Relaxed surfaces of CuSr7Ir16O48 (P31m)

Miller indices refer to the conventional cell with roughly a = 10.5 Å, c = 10.5 Å. A slab's termination, or an adsorbate's site, needn't be the most stable one. Unless it was free, the lattice is the bulk crystal's, which may come from another functional.

A (0001) slab (1 Cu, 16 Ir, 48 O and 7 Sr atoms, net moment 4.4 μB), relaxed in r2SCAN with the first 28 atoms held:
72
Lattice="10.4462 0 0 5.209 9.1738 0 0 0 25.902" pbc="T T F"
O 12.074 2.902 11.332
O 6.845 6.28 11.333
O 9.44 7.481 11.35
O 1.9 0.003 11.383
O 7.181 0.002 11.384
O 4.223 1.701 11.355
O 9.476 1.676 11.355
O 6.836 2.889 11.359
O 4.572 4.594 11.387
O 9.788 4.584 11.384
O 12.049 6.289 11.356
O 14.686 7.502 11.357
Sr 5.204 0.011 12.946
Sr 7.803 4.587 12.952
Sr 13.04 4.599 12.95
Sr 15.635 9.168 12.987
O 3.245 0.003 14.523
O 8.392 0.006 14.517
O 6.179 1.75 14.519
O 11.396 1.771 14.518
O 8.778 2.84 14.512
O 3.549 2.861 14.533
O 5.787 4.587 14.515
O 11.059 4.594 14.505
O 8.749 6.321 14.527
O 14.022 6.347 14.509
O 6.184 7.415 14.528
O 11.386 7.477 14.53
Sr 7.869 4.635 8.184
Sr 10.404 9.171 8.158
Cu 5.232 9.164 9.102
O 3.188 0.021 9.224
O 8.564 0.018 9.23
O 6.234 1.757 9.206
O 5.826 4.601 9.218
O 10.905 4.6 9.216
O 8.832 6.455 9.156
O 11.45 7.447 9.226
O 6.144 7.496 9.222
O 11.343 1.661 9.26
O 3.617 2.813 9.251
O 8.788 2.856 9.26
O 14.011 6.31 9.319
Ir 2.583 1.538 10.325
Ir 7.824 1.51 10.349
Ir 5.186 3.087 10.32
Ir 10.426 3.079 10.324
Ir 5.172 6.115 10.326
Ir 10.449 6.105 10.31
Ir 7.793 7.679 10.339
Ir 13.05 7.651 10.323
Ir 2.581 1.512 15.582
Ir 7.791 1.525 15.607
Ir 5.197 3.058 15.586
Ir 10.392 3.071 15.573
Ir 5.196 6.114 15.59
Ir 10.393 6.125 15.565
Ir 7.795 7.657 15.609
Ir 13.024 7.675 15.585
O 2.004 0.009 16.589
O 7.246 0.004 16.615
O 4.171 1.797 16.609
O 9.404 1.809 16.589
O 6.779 2.809 16.598
O 12.049 2.87 16.63
O 9.862 4.597 16.597
O 12.039 6.319 16.622
O 6.769 6.395 16.612
O 9.406 7.385 16.59
O 14.594 7.355 16.617
O 4.545 4.585 16.65
Sr 12.999 4.601 17.84

A (0001) slab (1 Cu, 16 Ir, 48 O and 7 Sr atoms, net moment 3.4 μB), relaxed in r2SCAN with the first 30 atoms held:
72
Lattice="10.4462 0 0 5.209 9.1738 0 0 0 24.7003" pbc="T T F"
O 1.9 0.003 10.181
O 7.181 0.002 10.182
O 9.476 1.676 10.154
O 4.572 4.594 10.186
O 9.788 4.584 10.182
O 14.686 7.502 10.155
Sr 5.204 0.011 11.744
Sr 7.803 4.587 11.75
Sr 13.04 4.599 11.748
Sr 15.635 9.168 11.785
O 3.245 0.003 13.321
O 8.392 0.006 13.315
O 6.179 1.75 13.317
O 11.396 1.771 13.316
O 8.778 2.84 13.31
O 3.549 2.861 13.332
O 5.787 4.587 13.314
O 11.059 4.594 13.303
O 8.749 6.321 13.325
O 14.022 6.347 13.308
O 6.184 7.415 13.326
O 11.386 7.477 13.328
Ir 2.551 1.517 14.384
Ir 7.794 1.528 14.383
Ir 5.173 3.069 14.368
Ir 10.406 3.079 14.375
Ir 5.176 6.111 14.385
Ir 10.41 6.121 14.361
Ir 7.795 7.663 14.385
Ir 13.019 7.666 14.384
Cu 10.429 0.003 7.831
O 8.546 0.005 8.089
O 11.348 1.647 8.087
O 6.219 1.793 8.121
O 3.59 2.798 8.115
O 8.79 2.835 8.146
O 5.764 4.608 8.105
O 10.987 4.575 8.108
O 14.005 6.347 8.146
O 8.807 6.391 8.112
O 11.431 7.387 8.123
O 6.117 7.535 8.088
O 3.199 0.008 8.151
Ir 2.598 1.524 9.12
Ir 7.797 1.53 9.124
Ir 5.193 3.084 9.094
Ir 10.412 3.071 9.109
Ir 5.181 6.111 9.109
Ir 10.405 6.099 9.096
Ir 13.009 7.65 9.124
Ir 7.811 7.659 9.121
O 4.194 1.772 10.193
O 6.793 2.834 10.199
O 12.034 2.83 10.169
O 12.009 6.347 10.201
O 6.805 6.352 10.17
O 9.407 7.408 10.197
O 2.142 0.006 15.493
O 7.218 0.013 15.498
O 4.139 1.862 15.542
O 9.331 1.924 15.471
O 6.733 2.749 15.534
O 12.009 2.823 15.486
O 4.686 4.585 15.549
O 9.907 4.611 15.542
O 6.78 6.375 15.487
O 11.974 6.414 15.53
O 9.38 7.338 15.545
O 14.547 7.287 15.473
Sr 5.138 0.022 16.431
Sr 7.804 4.566 16.411
Sr 13.019 4.612 16.436

A (10-11) slab (2 Cu, 32 Ir, 96 O and 14 Sr atoms, net moment 9.8 μB), relaxed in r2SCAN with the first 56 atoms held:
144
Lattice="10.5495 0 0 -5.1675 13.9064 0 0 0 27.9221" pbc="T T F"
Ir -0.087 1.979 11.675
Ir 5.177 2 11.683
Ir -2.674 8.943 11.674
Ir 2.589 8.93 11.686
O 4.149 0.36 11.942
O 9.456 0.316 11.975
O 1.614 7.268 12.003
O 6.883 7.267 11.969
Sr 2.579 4.97 12.249
Sr 7.834 4.974 12.24
Sr -0.024 11.948 12.278
Sr 5.27 11.92 12.254
O 3.558 2.652 12.534
O 8.8 2.656 12.463
O 0.931 9.645 12.482
O 6.243 9.611 12.528
Ir 2.545 1.008 12.827
Ir 7.815 1.006 12.815
Ir 5.244 7.945 12.809
Ir -0.029 7.95 12.812
O 6.219 1.94 13.292
O -0.75 6.152 13.289
O 4.523 6.152 13.301
O -3.274 13.103 13.269
O 1.999 13.125 13.257
O 0.861 1.877 13.367
O -1.718 8.819 13.356
O 3.555 8.848 13.356
O 3.077 0.785 14.636
O 8.493 0.783 14.625
O 1.593 5.055 14.558
O 6.868 5.1 14.555
O 0.608 7.74 14.622
O 5.878 7.745 14.631
O -1.058 11.974 14.595
O 4.231 12.007 14.567
Ir -0.107 5.944 15.104
Ir 5.176 5.955 15.115
Ir -2.689 12.927 15.115
Ir 2.569 12.935 15.103
O -1.104 4.279 15.399
O 1.595 11.247 15.425
O -3.713 11.275 15.38
O 4.225 4.234 15.462
Sr -0.12 1.988 15.686
Sr -2.718 8.945 15.677
Sr 2.569 8.941 15.673
O 3.538 6.632 15.949
O -1.74 6.629 15.952
O 0.986 13.523 15.987
O -4.318 13.572 15.973
Ir 2.543 4.972 16.244
Ir 7.806 4.97 16.241
Ir 5.214 11.93 16.235
Ir -0.046 11.935 16.255
Cu 5.152 2.896 16.462
O 7.833 6.251 7.21
O 4.093 3.905 7.716
O 3.141 6.699 7.735
O 1.663 11.169 7.732
O -1.073 3.965 7.791
O -3.567 11.053 7.805
O 0.368 13.829 7.759
O -4.734 13.699 7.854
O 6.871 3.353 8.335
Ir 7.881 4.927 8.322
Ir 2.702 5.083 8.271
Ir 0.208 12.168 8.316
Ir 5.415 12.035 8.38
O 1.638 3.352 8.517
O 4.376 10.354 8.504
O -0.8 10.37 8.644
Sr 2.547 0.999 8.874
Sr 7.822 0.987 8.906
Sr 5.257 7.98 8.879
O 3.601 12.637 8.994
O 0.992 5.6 9.107
O 6.107 5.622 9.079
O -1.574 12.635 9.16
Ir 5.198 3.939 9.302
Ir 0.021 4.002 9.362
Ir 2.717 10.912 9.359
Ir -2.489 10.962 9.39
Cu 0.033 8.998 9.697
O 4.563 2.138 9.847
O 1.939 9.118 9.816
O -0.776 2.213 9.854
O -1.696 4.984 9.903
O -3.287 9.158 9.858
O 3.508 4.735 9.957
O 1.028 11.697 10.009
O -4.209 11.804 10.001
O 6.815 1.049 11.122
O 1.584 1.071 11.119
O 5.899 3.737 11.141
O 4.281 8.02 11.119
O -0.964 8.108 11.06
O 0.671 3.736 11.192
O -1.938 10.718 11.244
O 3.379 10.671 11.176
O 7.011 3.184 16.695
O -0.774 10.192 16.742
O 4.51 10.174 16.71
O 1.769 3.231 16.762
O 6.125 5.846 16.825
O 0.861 5.884 16.792
O 3.568 12.828 16.806
O -1.679 12.88 16.791
O 4.169 2.147 17.891
O 9.406 2.163 17.905
O 6.827 9.089 17.916
O 1.543 9.034 17.982
O 3.203 4.754 18.084
O 8.417 4.766 18.064
O 0.588 11.695 18.096
O 5.839 11.72 18.065
Ir 2.469 2.977 18.562
Ir 7.684 2.953 18.553
Ir -0.112 9.915 18.584
Ir 5.109 9.901 18.569
O 6.847 1.265 18.849
O 4.214 8.215 18.796
O 1.597 1.228 18.992
Sr -0.106 5.872 19.032
O -0.98 8.187 19.004
Sr -2.667 12.839 18.998
Sr 2.594 12.849 19.046
Sr 5.187 5.926 19.078
O 5.997 3.485 19.343
O 0.838 3.54 19.438
O 3.46 10.426 19.433
Ir -0.215 1.856 19.521
Ir -2.807 8.806 19.54
O -1.762 10.468 19.452
Ir 5.015 1.741 19.62
Ir 2.427 8.74 19.645
O 9.792 0.222 20.027
O 8.772 2.924 20.128
O 7.31 7.152 20.072
O 6.213 9.853 20.13
O 4.892 0.078 20.168
O 3.55 2.74 20.184
O 2.253 7.065 20.177
O 0.976 9.781 20.221

A (10-11) slab (2 Cu, 32 Ir, 96 O and 14 Sr atoms, net moment 7.6 μB), relaxed in r2SCAN with the first 56 atoms held:
144
Lattice="10.5495 0 0 -5.1675 13.9064 0 0 0 27.9221" pbc="T T F"
Ir -0.087 1.979 11.675
Ir 5.177 2 11.683
Ir -2.674 8.943 11.674
Ir 2.589 8.93 11.686
O 4.149 0.36 11.942
O 9.456 0.316 11.975
O 1.614 7.268 12.003
O 6.883 7.267 11.969
Sr 2.579 4.97 12.249
Sr 7.834 4.974 12.24
Sr -0.024 11.948 12.278
Sr 5.27 11.92 12.254
O 3.558 2.652 12.534
O 8.8 2.656 12.463
O 0.931 9.645 12.482
O 6.243 9.611 12.528
Ir 2.545 1.008 12.827
Ir 7.815 1.006 12.815
Ir 5.244 7.945 12.809
Ir -0.029 7.95 12.812
O 6.219 1.94 13.292
O -0.75 6.152 13.289
O 4.523 6.152 13.301
O -3.274 13.103 13.269
O 1.999 13.125 13.257
O 0.861 1.877 13.367
O -1.718 8.819 13.356
O 3.555 8.848 13.356
O 3.077 0.785 14.636
O 8.493 0.783 14.625
O 1.593 5.055 14.558
O 6.868 5.1 14.555
O 0.608 7.74 14.622
O 5.878 7.745 14.631
O -1.058 11.974 14.595
O 4.231 12.007 14.567
Ir -0.107 5.944 15.104
Ir 5.176 5.955 15.115
Ir -2.689 12.927 15.115
Ir 2.569 12.935 15.103
O -1.104 4.279 15.399
O 1.595 11.247 15.425
O -3.713 11.275 15.38
O 4.225 4.234 15.462
Sr -0.12 1.988 15.686
Sr -2.718 8.945 15.677
Sr 2.569 8.941 15.673
O 3.538 6.632 15.949
O -1.74 6.629 15.952
O 0.986 13.523 15.987
O -4.318 13.572 15.973
Ir 2.543 4.972 16.244
Ir 7.806 4.97 16.241
Ir 5.214 11.93 16.235
Ir -0.046 11.935 16.255
Cu 5.152 2.896 16.462
O 7.826 6.25 7.217
O 4.09 3.919 7.71
O 3.145 6.718 7.742
O 1.664 11.164 7.733
O 0.365 13.821 7.749
O -1.071 3.969 7.797
O -3.57 11.041 7.803
O -4.735 13.688 7.84
O 6.871 3.353 8.347
Ir 7.88 4.927 8.332
Ir 2.706 5.098 8.268
Ir 0.206 12.164 8.313
Ir 5.416 12.03 8.377
O 1.641 3.361 8.516
O 4.374 10.354 8.501
O -0.799 10.371 8.641
Sr 2.547 1.013 8.879
Sr 7.823 0.997 8.924
Sr 5.26 7.974 8.876
O 3.606 12.636 9.01
O 0.997 5.605 9.113
O 6.106 5.62 9.09
O -1.579 12.634 9.15
Ir 5.189 3.94 9.307
Ir 0.027 4.008 9.362
Ir 2.716 10.916 9.36
Ir -2.491 10.961 9.388
Cu 0.028 9 9.698
O 4.574 2.135 9.832
O -0.767 2.211 9.85
O 1.932 9.126 9.819
O -1.693 4.988 9.909
O -3.284 9.158 9.858
O 3.507 4.736 9.959
O 1.025 11.704 10.007
O -4.209 11.803 9.998
O 6.8 1.033 11.121
O 1.579 1.069 11.118
O 4.278 8.018 11.119
O -0.964 8.106 11.062
O 0.665 3.739 11.196
O 5.896 3.735 11.154
O -1.941 10.719 11.243
O 3.379 10.668 11.176
O 7.01 3.185 16.701
O -0.76 10.177 16.71
O 4.516 10.165 16.708
O 1.773 3.231 16.765
O 6.127 5.85 16.824
O 0.862 5.883 16.791
O 3.574 12.838 16.801
O -1.675 12.875 16.793
O 4.172 2.154 17.899
O 9.405 2.168 17.906
O 1.518 8.992 17.969
O 6.804 9.021 17.958
O 3.208 4.761 18.086
O 8.413 4.772 18.068
O 0.547 11.691 18.121
O 5.824 11.711 18.083
Ir 2.472 2.985 18.566
Ir 7.683 2.957 18.558
Ir -0.131 9.896 18.573
Ir 5.132 9.905 18.569
O 4.232 8.203 18.838
O 6.842 1.27 18.855
O -1.044 8.201 18.851
O 1.6 1.236 18.999
Sr -0.096 5.895 19.031
Sr -2.66 12.845 18.998
Sr 2.579 12.86 19.041
Sr 5.218 5.921 19.073
O 0.837 3.548 19.435
O 5.999 3.49 19.351
O -1.792 10.46 19.441
Ir -0.214 1.864 19.52
O 3.482 10.45 19.45
Ir 5.013 1.748 19.631
Ir -2.83 8.796 19.596
Ir 2.447 8.785 19.603
O 9.785 0.23 20.019
O 8.777 2.933 20.128
O 4.885 0.087 20.183
O 3.552 2.754 20.19
O 2.102 7.124 20.159
O 7.355 7.138 20.16
O 0.933 9.821 20.185
O 6.202 9.837 20.172
